Relaxed structures from a DFT study of Ti on W's site beside a vacancy of S in free-standing monolayer 2H-WS2

They can include metastable forms and reference structures, such as a clean host or a free molecule. Learned potentials proposed many of the starting structures, and made any amorphous part.

A slab (S71TiW35), relaxed in HSE06:
107
Lattice="18.9535 0 0 -9.4768 16.4142 0 0 0 19" pbc="T T F"
S 3.199 1.847 7.918
S 15.754 1.847 7.916
S -1.625 4.599 7.923
S 1.625 4.599 7.924
S -7.836 15.418 7.875
S 7.836 15.418 7.875
S 6.333 1.836 7.978
S 9.476 1.831 7.994
S 12.619 1.836 7.976
S 4.756 4.577 7.992
S 7.902 4.568 8.003
S 11.05 4.568 8.002
S 14.197 4.577 7.99
S -3.17 7.309 7.986
S 0 7.303 7.975
S 3.17 7.309 7.987
S 6.323 7.297 8.004
S 9.476 7.294 8.009
S 12.63 7.298 8.003
S -4.733 10.021 7.992
S -1.579 10.031 7.984
S 1.578 10.03 7.985
S 4.733 10.02 7.993
S 7.895 10.016 7.996
S 11.058 10.016 7.996
S -6.293 12.726 7.964
S 6.293 12.726 7.964
S 9.477 12.735 7.97
S -3.149 12.757 7.978
S 0 12.764 7.983
S 3.148 12.757 7.978
S -4.71 15.494 7.955
S -1.571 15.503 7.978
S 1.57 15.502 7.977
S 4.71 15.493 7.954
S 0 1.771 8.245
W 1.638 2.81 9.447
W 17.316 2.81 9.445
Ti 9.477 16.188 9.362
W 3.164 0.023 9.466
W 6.324 0.004 9.528
W 9.477 0.001 9.543
W 12.63 0.004 9.526
W 15.789 0.023 9.465
W 4.742 2.739 9.528
W 14.212 2.739 9.526
W -3.161 5.488 9.543
W 0 5.451 9.505
W 3.161 5.488 9.544
W -1.582 8.206 9.54
W 1.582 8.206 9.541
W -6.31 10.932 9.548
W -3.154 10.941 9.546
W 0 10.941 9.543
W 3.154 10.941 9.546
W 6.309 10.932 9.548
W 9.477 10.935 9.546
W -7.871 13.654 9.504
W -4.735 13.67 9.523
W -1.578 13.679 9.539
W 1.578 13.679 9.538
W 4.735 13.67 9.523
W 7.87 13.654 9.503
W 7.897 2.739 9.553
W 11.056 2.739 9.552
W 6.322 5.476 9.561
W 9.477 5.472 9.567
W 12.631 5.476 9.56
W -4.738 8.207 9.558
W 4.737 8.207 9.559
W 7.897 8.206 9.565
W 11.057 8.206 9.565
S 3.104 1.825 11.049
S 15.849 1.825 11.047
S -7.907 15.526 11.012
S 7.906 15.526 11.011
S 6.307 1.82 11.097
S 9.477 1.82 11.108
S 12.647 1.82 11.095
S -1.56 4.538 11.074
S 1.559 4.539 11.075
S 4.733 4.554 11.102
S 7.895 4.556 11.121
S 11.058 4.556 11.12
S 14.22 4.554 11.1
S -3.152 7.297 11.11
S 0 7.269 11.08
S 3.152 7.297 11.111
S 6.315 7.297 11.123
S 9.477 7.296 11.125
S 12.639 7.297 11.122
S -4.731 10.033 11.111
S -1.575 10.027 11.103
S 1.575 10.028 11.103
S 4.731 10.034 11.112
S 7.896 10.038 11.113
S 11.057 10.038 11.113
S -6.312 12.769 11.09
S -3.161 12.773 11.095
S 0 12.769 11.098
S 3.161 12.774 11.095
S 6.312 12.769 11.089
S 9.476 12.786 11.069
S -4.762 15.519 11.055
S -1.585 15.504 11.096
S 1.586 15.504 11.096
S 4.761 15.519 11.054

A slab (S71TiW35, net moment 2 μB), relaxed in HSE06:
107
Lattice="18.9535 0 0 -9.4768 16.4142 0 0 0 19" pbc="T T F"
S 3.177 1.849 7.909
S 15.777 1.849 7.904
S -1.608 4.575 7.899
S 1.61 4.574 7.901
S 0.001 7.301 7.948
S -7.874 15.462 7.918
S 4.719 15.501 7.95
S 7.874 15.46 7.916
S 0 1.826 7.958
S 6.325 1.833 7.968
S 9.476 1.831 7.979
S 12.628 1.833 7.965
S 4.75 4.568 7.968
S 7.901 4.565 7.982
S 11.052 4.565 7.982
S 14.204 4.569 7.966
S -3.166 7.299 7.961
S 3.166 7.299 7.962
S 6.322 7.296 7.98
S 9.477 7.296 7.987
S 12.632 7.296 7.979
S -4.734 10.023 7.973
S -1.579 10.031 7.963
S 1.579 10.031 7.963
S 4.734 10.023 7.973
S 7.898 10.026 7.977
S 11.056 10.026 7.977
S -6.289 12.74 7.954
S 6.289 12.74 7.953
S -3.148 12.763 7.965
S 0 12.767 7.967
S 3.148 12.762 7.964
S 9.477 12.768 7.972
S -4.721 15.503 7.953
S -1.573 15.506 7.966
S 1.572 15.505 7.965
W -1.584 2.765 9.419
W 1.584 2.765 9.422
Ti 9.477 16.401 9.406
W 3.152 0.027 9.475
W 6.322 0.004 9.52
W 9.477 0.002 9.53
W 12.632 0.004 9.517
W 15.801 0.026 9.471
W 4.729 2.739 9.515
W 7.894 2.74 9.537
W 11.059 2.74 9.536
W 14.225 2.739 9.511
W 0.001 5.446 9.475
W -3.153 5.472 9.513
W 3.154 5.472 9.515
W 6.318 5.474 9.537
W 9.477 5.473 9.544
W 12.635 5.474 9.536
W -4.734 8.202 9.533
W -1.58 8.202 9.515
W 1.58 8.202 9.516
W 4.735 8.203 9.533
W 7.895 8.209 9.542
W 11.058 8.209 9.541
W -6.312 10.936 9.53
W -3.153 10.941 9.527
W 0 10.94 9.523
W 3.153 10.941 9.527
W 6.312 10.936 9.53
W 9.477 10.948 9.531
W -7.851 13.666 9.505
W -4.731 13.677 9.516
W -1.577 13.681 9.525
W 1.577 13.681 9.525
W 4.731 13.677 9.514
W 7.851 13.667 9.503
S 3.084 1.835 11.034
S 15.869 1.834 11.029
S -1.547 4.516 11.035
S 1.548 4.517 11.037
S -7.914 15.535 11.005
S 7.912 15.534 11.003
S 6.301 1.824 11.082
S 9.477 1.824 11.092
S 12.653 1.823 11.08
S 4.725 4.556 11.08
S 7.893 4.559 11.1
S 11.061 4.559 11.099
S 14.229 4.555 11.078
S -3.146 7.285 11.081
S 0 7.263 11.055
S 3.147 7.286 11.082
S 6.312 7.296 11.098
S 9.477 7.299 11.101
S 12.642 7.295 11.097
S -4.729 10.028 11.089
S -1.575 10.022 11.081
S 1.575 10.022 11.081
S 4.729 10.028 11.089
S 7.897 10.039 11.093
S 11.057 10.039 11.093
S -6.299 12.766 11.082
S -3.156 12.77 11.082
S 0 12.765 11.083
S 3.156 12.77 11.081
S 6.299 12.766 11.081
S 9.477 12.798 11.056
S -4.757 15.521 11.056
S -1.583 15.505 11.085
S 1.584 15.505 11.084
S 4.758 15.521 11.053

A slab (S71TiW35), relaxed in HSE06:
107
Lattice="18.9535 0 0 -9.4768 16.4142 0 0 0 19" pbc="T T F"
S 3.18 1.852 7.902
S 15.773 1.851 7.9
S -1.61 4.577 7.899
S 1.611 4.577 7.9
S 0 7.301 7.948
S -6.287 12.736 7.948
S 6.286 12.736 7.948
S -7.872 15.454 7.903
S -4.719 15.502 7.944
S 4.718 15.501 7.942
S 7.872 15.454 7.902
S 0 1.83 7.963
S 6.326 1.834 7.962
S 9.476 1.832 7.976
S 12.626 1.834 7.961
S 4.751 4.57 7.967
S 7.901 4.566 7.981
S 11.052 4.566 7.981
S 14.203 4.571 7.965
S -3.166 7.3 7.962
S 3.166 7.299 7.962
S 6.322 7.297 7.98
S 9.476 7.296 7.987
S 12.632 7.296 7.98
S -4.734 10.021 7.972
S -1.579 10.03 7.962
S 1.578 10.03 7.962
S 4.733 10.022 7.972
S 7.897 10.025 7.976
S 11.057 10.024 7.976
S -3.148 12.762 7.961
S 0 12.766 7.964
S 3.147 12.761 7.96
S 9.477 12.764 7.968
S -1.572 15.505 7.962
S 1.571 15.505 7.961
W -1.589 2.767 9.417
W 1.589 2.767 9.419
Ti 9.477 16.395 9.374
W 3.152 0.027 9.463
W 6.322 0.004 9.513
W 9.477 0.002 9.526
W 12.631 0.004 9.512
W 15.801 0.027 9.461
W 4.731 2.739 9.51
W 7.894 2.74 9.534
W 11.059 2.74 9.533
W 14.223 2.739 9.508
W 0 5.446 9.474
W -3.154 5.472 9.513
W 3.154 5.473 9.514
W 6.318 5.475 9.537
W 9.476 5.473 9.544
W 12.635 5.474 9.536
W -4.735 8.202 9.533
W -1.58 8.202 9.515
W 1.58 8.202 9.515
W 4.735 8.203 9.533
W 7.895 8.209 9.542
W 11.058 8.209 9.542
W -6.312 10.936 9.528
W -3.153 10.941 9.525
W 0 10.94 9.522
W 3.153 10.941 9.525
W 6.312 10.936 9.528
W 9.477 10.948 9.528
W -7.848 13.664 9.497
W -4.732 13.677 9.51
W -1.577 13.681 9.521
W 1.577 13.681 9.521
W 4.731 13.677 9.509
W 7.849 13.664 9.496
S 3.085 1.833 11.027
S 15.867 1.833 11.025
S -1.547 4.514 11.036
S 1.548 4.516 11.037
S 9.477 12.801 11.05
S -7.918 15.539 10.99
S -4.76 15.522 11.047
S 4.76 15.522 11.045
S 7.917 15.539 10.988
S 6.301 1.822 11.078
S 9.477 1.823 11.089
S 12.653 1.822 11.077
S 4.726 4.554 11.078
S 7.893 4.558 11.098
S 11.06 4.558 11.098
S 14.228 4.554 11.078
S -3.146 7.285 11.082
S 0 7.262 11.054
S 3.147 7.286 11.082
S 6.312 7.296 11.098
S 9.477 7.299 11.101
S 12.641 7.295 11.097
S -4.729 10.029 11.087
S -1.575 10.023 11.079
S 1.575 10.023 11.08
S 4.729 10.029 11.087
S 7.897 10.041 11.092
S 11.057 10.04 11.092
S -6.3 12.768 11.077
S -3.157 12.772 11.077
S 0 12.766 11.079
S 3.157 12.772 11.077
S 6.3 12.769 11.076
S -1.584 15.505 11.08
S 1.585 15.505 11.079

A slab (S71TiW35, charge +2, net moment 2 μB), relaxed in HSE06:
107
Lattice="18.9535 0 0 -9.4768 16.4142 0 0 0 19" pbc="T T F"
S 3.161 1.842 7.931
S 15.792 1.842 7.931
S -1.611 4.602 7.911
S 1.61 4.603 7.911
S 9.476 12.733 7.948
S -7.836 15.46 7.887
S 7.836 15.46 7.888
S 0 1.819 8.019
S 6.327 1.836 7.975
S 9.477 1.827 7.985
S 12.627 1.836 7.975
S 4.749 4.565 7.977
S 7.898 4.563 7.99
S 11.056 4.563 7.99
S 14.204 4.565 7.977
S -3.167 7.306 7.975
S 0 7.31 7.964
S 3.166 7.307 7.975
S 6.323 7.296 7.987
S 9.477 7.287 7.988
S 12.629 7.295 7.987
S -4.733 10.02 7.976
S -1.582 10.036 7.976
S 1.581 10.036 7.976
S 4.733 10.021 7.976
S 7.89 10.017 7.98
S 11.063 10.017 7.979
S -6.306 12.741 7.965
S 6.305 12.741 7.965
S -3.147 12.761 7.972
S 0 12.764 7.976
S 3.146 12.761 7.973
S -4.702 15.488 7.954
S -1.573 15.505 7.978
S 1.573 15.505 7.978
S 4.702 15.488 7.955
W -1.583 2.826 9.447
W 1.583 2.827 9.446
Ti 9.476 16.27 9.362
W 6.32 0.01 9.529
W 9.476 0.001 9.542
W 12.634 0.009 9.53
W 4.723 2.731 9.524
W 7.899 2.737 9.546
W 11.055 2.738 9.546
W 14.229 2.732 9.524
W -3.161 5.478 9.531
W 0 5.457 9.496
W 3.16 5.478 9.531
W 6.314 5.475 9.547
W 12.639 5.474 9.547
W -4.739 8.206 9.543
W -1.58 8.21 9.531
W 1.579 8.211 9.531
W 4.738 8.206 9.544
W 7.902 8.203 9.548
W 11.051 8.204 9.548
W -6.307 10.93 9.535
W -3.162 10.943 9.538
W -0.001 10.941 9.537
W 3.161 10.942 9.538
W 6.307 10.931 9.536
W 9.476 10.934 9.531
W -4.732 13.672 9.523
W -1.575 13.678 9.537
W 1.574 13.679 9.537
W 4.731 13.673 9.523
W 7.906 13.669 9.497
W 11.047 13.672 9.497
W -6.297 16.406 9.483
W 6.296 16.406 9.483
W 9.476 5.469 9.552
S 3.072 1.829 11.033
S 15.881 1.829 11.033
S -7.91 15.544 11.007
S 7.911 15.543 11.007
S 6.303 1.827 11.093
S 9.477 1.821 11.107
S 12.65 1.826 11.094
S -1.553 4.548 11.07
S 1.553 4.548 11.07
S 4.729 4.552 11.092
S 7.891 4.559 11.109
S 11.062 4.559 11.109
S 14.224 4.552 11.092
S -3.152 7.296 11.096
S 0 7.278 11.076
S 3.151 7.296 11.096
S 6.318 7.297 11.108
S 9.477 7.292 11.113
S 12.635 7.297 11.108
S -4.735 10.029 11.104
S -1.581 10.03 11.096
S 1.58 10.03 11.096
S 4.734 10.029 11.104
S 7.894 10.034 11.099
S 11.059 10.034 11.099
S -6.328 12.772 11.074
S -3.159 12.77 11.095
S 0 12.764 11.099
S 3.158 12.77 11.095
S 6.327 12.772 11.075
S 9.476 12.77 11.071
S -4.743 15.505 11.072
S -1.585 15.505 11.096
S 1.584 15.505 11.096
S 4.742 15.505 11.072

A slab (S71TiW35, charge -1, net moment 1 μB), relaxed in r2SCAN+rVV10:
107
Lattice="19.0199 0 0 -9.5099 16.4717 0 0 0 19" pbc="T T F"
S 0 1.817 7.948
S 3.179 1.847 7.904
S 15.84 1.847 7.904
S -1.61 4.594 7.897
S 1.61 4.594 7.897
S 0 7.335 7.945
S -7.9 15.512 7.887
S 7.899 15.512 7.888
S -4.737 15.55 7.942
S 4.737 15.55 7.942
S 6.343 1.838 7.963
S 9.51 1.836 7.98
S 12.676 1.838 7.964
S 4.763 4.583 7.967
S 7.927 4.579 7.985
S 11.093 4.579 7.985
S 14.256 4.583 7.967
S -3.177 7.325 7.964
S 3.176 7.325 7.964
S 6.342 7.321 7.984
S 9.51 7.319 7.99
S 12.677 7.321 7.984
S -4.753 10.06 7.975
S -1.586 10.069 7.965
S 1.585 10.069 7.965
S 4.752 10.06 7.975
S 7.923 10.058 7.981
S 11.096 10.058 7.981
S -6.328 12.79 7.955
S -3.164 12.806 7.964
S 0 12.811 7.967
S 3.164 12.806 7.964
S 6.327 12.79 7.955
S 9.51 12.796 7.958
S -1.58 15.558 7.966
S 1.579 15.558 7.966
W -1.56 2.775 9.413
W 1.56 2.776 9.413
Ti 9.51 16.415 9.384
W 3.163 0.019 9.464
W 6.338 0.002 9.519
W 9.51 0 9.534
W 12.681 0.002 9.519
W 15.856 0.019 9.464
W 4.738 2.746 9.511
W 7.919 2.745 9.54
W 11.1 2.745 9.54
W 14.282 2.746 9.511
W -3.16 5.489 9.517
W 0 5.474 9.475
W 3.159 5.489 9.517
W 6.336 5.491 9.543
W 12.684 5.491 9.543
W -4.75 8.233 9.54
W -1.585 8.233 9.52
W 1.584 8.233 9.52
W 4.75 8.233 9.54
W 7.923 8.236 9.549
W 11.097 8.236 9.549
W -6.334 10.979 9.536
W -3.167 10.98 9.532
W 0 10.98 9.529
W 3.166 10.98 9.532
W 6.333 10.979 9.536
W 9.51 10.982 9.535
W -7.914 13.721 9.501
W -4.755 13.725 9.516
W -1.585 13.727 9.528
W 1.584 13.727 9.529
W 4.755 13.725 9.517
W 7.914 13.721 9.501
W 9.51 5.49 9.551
S 3.073 1.836 11.025
S 15.947 1.836 11.025
S -1.541 4.526 11.043
S 1.54 4.526 11.042
S -7.949 15.604 11.012
S 7.949 15.604 11.012
S 6.313 1.828 11.086
S 9.51 1.828 11.1
S 12.706 1.828 11.087
S 4.734 4.565 11.087
S 7.917 4.571 11.108
S 11.102 4.571 11.108
S 14.285 4.565 11.087
S -3.155 7.308 11.091
S 0 7.292 11.064
S 3.155 7.308 11.091
S 6.331 7.319 11.108
S 9.51 7.322 11.113
S 12.688 7.319 11.108
S -4.748 10.067 11.1
S -1.581 10.059 11.09
S 1.581 10.059 11.09
S 4.748 10.067 11.1
S 7.923 10.075 11.103
S 11.096 10.075 11.103
S -6.342 12.823 11.083
S -3.174 12.817 11.088
S 0 12.811 11.091
S 3.174 12.817 11.088
S 6.341 12.823 11.084
S 9.51 12.835 11.073
S -4.783 15.575 11.057
S -1.593 15.559 11.09
S 1.593 15.559 11.09
S 4.782 15.575 11.057

A slab (S71TiW35, charge -2), relaxed in r2SCAN+rVV10:
107
Lattice="19.0199 0 0 -9.5099 16.4717 0 0 0 19" pbc="T T F"
S 0 1.82 7.85
S -1.597 4.575 7.932
S 1.596 4.575 7.932
S -7.923 15.537 7.94
S 7.922 15.537 7.94
S 3.157 1.845 7.951
S 6.335 1.835 8.01
S 9.51 1.834 8.026
S 12.684 1.834 8.01
S 15.861 1.845 7.951
S 4.757 4.577 8.004
S 7.925 4.574 8.028
S 11.095 4.574 8.028
S 14.262 4.577 8.004
S -3.174 7.321 7.997
S 0 7.341 7.972
S 3.173 7.321 7.998
S 6.34 7.319 8.022
S 9.51 7.317 8.03
S 12.679 7.319 8.022
S -4.754 10.063 8.013
S -1.587 10.073 8.002
S 1.586 10.073 8.002
S 4.753 10.063 8.013
S 7.923 10.061 8.02
S 11.096 10.061 8.02
S -6.335 12.802 7.998
S -3.168 12.812 8.008
S 0 12.816 8.01
S 3.167 12.812 8.008
S 6.334 12.802 7.998
S 9.51 12.803 7.999
S -4.75 15.555 7.99
S -1.584 15.56 8.013
S 1.583 15.56 8.013
S 4.749 15.555 7.99
Ti 0 0.04 9.445
W -1.502 2.742 9.446
W 1.501 2.742 9.446
W 3.15 0.018 9.516
W 15.869 0.018 9.516
W -3.153 5.479 9.547
W 0 5.479 9.498
W 3.152 5.479 9.547
W -7.924 13.729 9.545
W 7.924 13.729 9.545
W 6.33 0 9.566
W 9.509 -0.001 9.58
W 12.689 0 9.566
W 4.725 2.745 9.551
W 7.915 2.742 9.584
W 11.104 2.742 9.585
W 14.294 2.745 9.551
W 6.33 5.487 9.58
W 9.51 5.487 9.591
W 12.689 5.487 9.58
W -4.746 8.231 9.575
W -1.583 8.233 9.553
W 1.582 8.233 9.553
W 4.745 8.231 9.575
W 7.921 8.235 9.587
W 11.098 8.235 9.586
W -6.335 10.984 9.574
W -3.168 10.982 9.571
W 0 10.982 9.567
W 3.167 10.982 9.571
W 6.334 10.984 9.574
W 9.51 10.985 9.574
W -4.759 13.73 9.561
W -1.586 13.728 9.572
W 1.585 13.728 9.572
W 4.758 13.73 9.561
S 3.045 1.839 11.06
S 6.302 1.828 11.129
S 9.509 1.828 11.144
S 12.717 1.828 11.129
S 15.974 1.839 11.06
S -1.522 4.509 11.068
S 1.522 4.509 11.068
S 4.723 4.564 11.123
S 7.914 4.571 11.147
S 11.105 4.571 11.147
S 14.296 4.564 11.123
S -3.149 7.3 11.121
S 0 7.291 11.095
S 3.148 7.3 11.121
S 6.327 7.318 11.143
S 9.51 7.322 11.15
S 12.692 7.318 11.143
S -4.749 10.065 11.136
S -1.582 10.057 11.125
S 1.581 10.057 11.125
S 4.748 10.065 11.136
S 7.922 10.075 11.14
S 11.097 10.075 11.14
S -6.348 12.828 11.124
S -3.177 12.817 11.13
S 0 12.81 11.133
S 3.176 12.817 11.13
S 6.347 12.828 11.125
S 9.51 12.834 11.116
S -7.968 15.614 11.061
S -4.791 15.575 11.107
S -1.596 15.558 11.134
S 1.595 15.558 11.135
S 4.79 15.575 11.108
S 7.967 15.613 11.061

A slab (S71TiW35, charge -2), relaxed in HSE06:
107
Lattice="18.9535 0 0 -9.4768 16.4142 0 0 0 19" pbc="T T F"
S 0 1.808 7.857
S -1.592 4.556 7.936
S 1.593 4.556 7.937
S -7.896 15.484 7.943
S 7.896 15.484 7.942
S 3.147 1.841 7.956
S 6.314 1.829 8.013
S 9.477 1.828 8.028
S 12.639 1.829 8.013
S 15.806 1.84 7.955
S 4.742 4.562 8.007
S 7.897 4.559 8.03
S 11.056 4.559 8.03
S 14.212 4.562 8.007
S -3.163 7.294 8
S 0 7.315 7.974
S 3.163 7.294 8.001
S 6.318 7.293 8.024
S 9.477 7.291 8.032
S 12.635 7.293 8.024
S -4.737 10.028 8.016
S -1.581 10.039 8.004
S 1.581 10.039 8.004
S 4.737 10.028 8.016
S 7.896 10.025 8.022
S 11.058 10.025 8.022
S -6.313 12.758 8.001
S -3.157 12.768 8.01
S 0 12.772 8.012
S 3.157 12.768 8.01
S 6.313 12.758 8.001
S 9.477 12.757 8.001
S -4.734 15.503 7.993
S -1.578 15.507 8.016
S 1.578 15.507 8.015
S 4.734 15.502 7.992
Ti 0 0.035 9.441
W -1.497 2.731 9.447
W 1.497 2.731 9.447
W 3.139 0.021 9.515
W 15.814 0.021 9.514
W -3.142 5.46 9.546
W 0 5.46 9.496
W 3.142 5.46 9.546
W -1.577 8.204 9.55
W -7.898 13.68 9.543
W 7.898 13.68 9.543
W 6.308 0.001 9.564
W 9.477 0 9.578
W 12.645 0.001 9.564
W 4.71 2.737 9.55
W 7.888 2.733 9.583
W 11.065 2.733 9.583
W 14.243 2.737 9.55
W 6.309 5.469 9.579
W 9.477 5.469 9.589
W 12.644 5.469 9.579
W -4.73 8.203 9.573
W 1.577 8.204 9.55
W 4.73 8.203 9.573
W 7.894 8.206 9.584
W 11.059 8.206 9.584
W -6.313 10.945 9.572
W -3.157 10.944 9.568
W 0 10.944 9.564
W 3.157 10.944 9.568
W 6.313 10.945 9.572
W 9.477 10.945 9.571
W -4.743 13.683 9.559
W -1.581 13.681 9.57
W 1.581 13.681 9.57
W 4.743 13.683 9.559
S 3.038 1.834 11.056
S 6.282 1.823 11.123
S 9.477 1.822 11.137
S 12.672 1.822 11.123
S 15.915 1.834 11.056
S -1.516 4.494 11.063
S 1.516 4.494 11.063
S 4.708 4.549 11.118
S 14.246 4.549 11.118
S 7.887 4.556 11.141
S 11.067 4.556 11.141
S -3.138 7.275 11.115
S 0 7.265 11.087
S 3.137 7.275 11.115
S 6.306 7.293 11.136
S 9.477 7.297 11.143
S 12.648 7.293 11.136
S -4.732 10.031 11.129
S -1.576 10.022 11.118
S 1.576 10.022 11.118
S 4.732 10.031 11.129
S 7.895 10.04 11.132
S 11.059 10.039 11.133
S -6.327 12.784 11.117
S -3.166 12.773 11.123
S 0 12.766 11.125
S 3.166 12.773 11.123
S 6.327 12.784 11.117
S 9.477 12.788 11.109
S -4.775 15.521 11.101
S -1.59 15.505 11.128
S 1.59 15.505 11.128
S 4.775 15.522 11.101
S -7.942 15.56 11.053
S 7.942 15.56 11.053

A slab (S71TiW35, charge -1, net moment 1 μB), relaxed in HSE06:
107
Lattice="18.9535 0 0 -9.4768 16.4142 0 0 0 19" pbc="T T F"
S 3.173 1.841 7.913
S 15.781 1.841 7.913
S -1.607 4.569 7.904
S 1.607 4.569 7.904
S -7.875 15.458 7.892
S 7.874 15.458 7.892
S 0 1.796 7.968
S 6.322 1.83 7.971
S 9.477 1.828 7.985
S 12.631 1.83 7.971
S 4.748 4.565 7.973
S 7.899 4.561 7.99
S 11.054 4.561 7.99
S 14.205 4.565 7.973
S -3.166 7.297 7.968
S 0 7.303 7.951
S 3.166 7.297 7.968
S 6.32 7.294 7.988
S 9.477 7.292 7.994
S 12.633 7.294 7.988
S -4.736 10.023 7.979
S -1.58 10.031 7.969
S 1.58 10.031 7.969
S 4.736 10.023 7.979
S 7.896 10.022 7.984
S 11.057 10.022 7.984
S -6.307 12.746 7.959
S 6.307 12.746 7.959
S 9.477 12.75 7.963
S -3.154 12.761 7.969
S 0 12.765 7.972
S 3.154 12.761 7.969
S -4.724 15.497 7.95
S -1.575 15.502 7.972
S 1.575 15.502 7.972
S 4.724 15.497 7.95
W -1.565 2.76 9.42
W 1.565 2.76 9.42
Ti 9.477 16.336 9.392
W 3.151 0.022 9.469
W 6.316 0 9.521
W 12.638 0 9.521
W 15.802 0.022 9.469
W 4.725 2.736 9.515
W 7.893 2.735 9.542
W 11.061 2.735 9.542
W 14.228 2.736 9.515
W 0 5.449 9.477
W -3.15 5.468 9.519
W 3.15 5.468 9.519
W 6.315 5.471 9.543
W 12.638 5.471 9.543
W -4.734 8.202 9.539
W -1.579 8.201 9.52
W 1.579 8.201 9.52
W 4.734 8.202 9.539
W 7.895 8.205 9.548
W 11.058 8.205 9.548
W -6.312 10.939 9.535
W -3.156 10.94 9.532
W 0 10.939 9.528
W 3.156 10.94 9.532
W 6.312 10.939 9.535
W 9.477 10.941 9.534
W -7.888 13.671 9.502
W -4.74 13.676 9.517
W -1.58 13.678 9.529
W 1.579 13.678 9.529
W 4.74 13.676 9.517
W 7.887 13.671 9.502
W 0 16.413 9.535
W 9.477 5.469 9.552
S 3.074 1.828 11.029
S 15.879 1.828 11.029
S -1.539 4.509 11.041
S 1.539 4.509 11.041
S -7.924 15.545 11.015
S 7.924 15.545 11.015
S 6.295 1.819 11.085
S 9.477 1.819 11.097
S 12.659 1.819 11.084
S 4.72 4.55 11.084
S 7.891 4.555 11.104
S 11.062 4.555 11.104
S 14.233 4.55 11.084
S -3.145 7.282 11.086
S 0 7.262 11.059
S 3.144 7.282 11.086
S 6.31 7.293 11.103
S 9.477 7.295 11.108
S 12.643 7.293 11.103
S -4.732 10.03 11.094
S -1.576 10.021 11.084
S 1.576 10.021 11.084
S 4.732 10.03 11.094
S 7.896 10.038 11.097
S 11.058 10.038 11.097
S -6.321 12.777 11.08
S -3.164 12.77 11.084
S 0 12.764 11.086
S 3.164 12.77 11.084
S 6.32 12.777 11.08
S 9.477 12.787 11.068
S -4.768 15.518 11.055
S -1.588 15.502 11.086
S 1.588 15.502 11.086
S 4.767 15.518 11.055

A slab (S71TiW35, charge +1, net moment 1 μB), relaxed in rev-vdW-DF2:
107
Lattice="19.0394 0 0 -9.5197 16.4886 0 0 0 19" pbc="T T F"
S -7.863 15.486 7.85
S 7.863 15.486 7.85
S 3.204 1.854 7.904
S 15.836 1.854 7.904
S -1.628 4.634 7.909
S 1.628 4.634 7.909
S 9.52 12.78 7.946
S -4.724 15.558 7.936
S 4.724 15.558 7.936
S 6.363 1.846 7.961
S 9.52 1.838 7.979
S 12.677 1.846 7.961
S 4.777 4.595 7.977
S 7.937 4.588 7.99
S 11.103 4.588 7.99
S 14.263 4.595 7.977
S -3.184 7.344 7.975
S 0 7.343 7.963
S 3.184 7.344 7.975
S 6.353 7.33 7.991
S 9.52 7.322 7.995
S 12.687 7.33 7.991
S -4.754 10.063 7.979
S -1.587 10.079 7.974
S 1.587 10.079 7.974
S 4.754 10.063 7.979
S 7.928 10.057 7.982
S 11.111 10.057 7.982
S -6.324 12.781 7.953
S -3.161 12.815 7.965
S 0 12.82 7.97
S 3.161 12.815 7.965
S 6.324 12.781 7.952
S -1.578 15.573 7.966
S 1.578 15.573 7.966
S 0 1.792 8.2
Ti 9.52 16.273 9.329
W -1.633 2.839 9.447
W 1.633 2.839 9.447
W 3.181 0.009 9.463
W 6.35 0.008 9.53
W 9.52 0.001 9.549
W 12.69 0.008 9.531
W 15.859 0.009 9.463
W 4.758 2.746 9.528
W 14.281 2.746 9.528
W -3.176 5.512 9.549
W 0 5.48 9.51
W 3.176 5.512 9.549
W -1.589 8.247 9.548
W 1.589 8.247 9.548
W 9.52 10.98 9.548
W -7.921 13.718 9.501
W -4.755 13.733 9.527
W -1.584 13.741 9.545
W 1.584 13.741 9.545
W 4.755 13.733 9.527
W 7.921 13.718 9.501
W 7.934 2.75 9.557
W 11.105 2.75 9.557
W 6.349 5.5 9.565
W 9.52 5.495 9.572
W 12.691 5.5 9.566
W -4.76 8.243 9.564
W 4.76 8.243 9.564
W 7.936 8.24 9.57
W 11.104 8.24 9.57
W -6.336 10.977 9.553
W -3.172 10.991 9.553
W 0 10.991 9.55
W 3.172 10.991 9.553
W 6.336 10.977 9.553
S -7.95 15.608 11.013
S 7.95 15.608 11.014
S 3.098 1.834 11.06
S 6.332 1.83 11.118
S 9.52 1.827 11.133
S 12.708 1.83 11.118
S 15.942 1.834 11.06
S -1.565 4.565 11.1
S 1.565 4.565 11.099
S 4.753 4.569 11.122
S 7.929 4.575 11.143
S 11.11 4.575 11.143
S 14.286 4.569 11.122
S -3.167 7.33 11.135
S 0 7.305 11.104
S 3.166 7.329 11.135
S 6.345 7.328 11.146
S 12.694 7.328 11.146
S -4.753 10.077 11.138
S -1.585 10.076 11.128
S 1.585 10.075 11.128
S 4.753 10.077 11.138
S 7.931 10.081 11.136
S 11.108 10.081 11.136
S -6.349 12.829 11.105
S -3.176 12.833 11.12
S 0 12.827 11.124
S 3.176 12.833 11.12
S 6.349 12.829 11.105
S 9.52 12.837 11.093
S -4.782 15.587 11.077
S -1.595 15.577 11.118
S 1.595 15.577 11.118
S 4.782 15.588 11.077
S 9.52 7.325 11.15
